Relaxed point defects in CaSiO3 (P-1)

Each is one defect in a periodic cell, named by the atoms that it adds and removes. Nearby atoms may have rearranged, and its site needn't be the most stable one. Unless it was free, the lattice is the bulk crystal's, which may come from another functional.

Co in place of one Ca atom (Ca11CoO36Si12, charge -3, atomic moments summing to 1.9 μB), relaxed in HSE06:
60
Lattice="-0.7362 5.4788 7.6741 6.3461 -1.8405 7.6672 7.0676 7.3199 -0.0054" pbc="T T T"
O 2.698 4.142 1.713
O 7.16 6.995 1.665
O 1.543 1.857 2.201
Ca 4.974 3.632 2.237
Si 1.368 0.26 2.427
O 4.725 1.941 3.616
O 5.063 5.461 3.709
O 1.418 3.717 4.013
O 8.429 7.318 4.002
Si 4.907 1.842 5.231
Si 4.945 5.12 5.26
Ca 8.395 5.479 5.355
Ca 8.454 9.199 5.398
O 4.595 3.565 5.543
Ca 1.417 5.47 5.456
Co 6.118 -0.021 5.879
O 3.691 5.965 5.938
O 3.712 8.607 5.882
O 3.525 1.387 6.132
O 6.348 1.945 6.097
O 10.574 5.878 6.074
O 6.24 5.521 6.159
O 6.277 9.087 6.158
O 1.769 7.327 6.907
Si 3.353 7.305 6.86
O 8.663 7.296 6.904
Si 10.292 7.276 6.945
O 8.525 3.682 7.143
O 1.467 3.694 7.166
Ca 6.101 3.638 7.649
Ca 6.136 11.016 7.636
Ca 6.528 7.294 7.7
O 4.245 7.36 8.182
O 10.997 3.647 8.449
O 10.98 7.241 8.38
Si 2.337 3.726 8.509
O 3.935 3.696 8.471
Si 9.395 3.651 8.48
O 6.437 9.188 9.204
O 6.442 5.443 9.263
O 6.416 2.186 9.367
O 1.996 5.055 9.436
O 9.005 9.721 9.434
O 9.04 4.942 9.455
Ca 4.265 1.711 9.837
O 8.127 7.327 9.825
Ca 11.384 5.514 9.97
Si 7.708 1.61 10.097
Si 7.768 5.749 10.124
Si 7.747 8.9 10.093
Ca 4.305 5.403 10.317
O 4.041 3.41 11.312
O 11.466 7.323 11.375
O 7.726 5.501 11.687
O 7.633 9.135 11.663
Si 11.324 7.633 12.937
Si 11.235 10.868 12.903
Ca 7.767 7.354 13.196
O 10.934 9.165 13.271
O 5.611 3.509 13.759
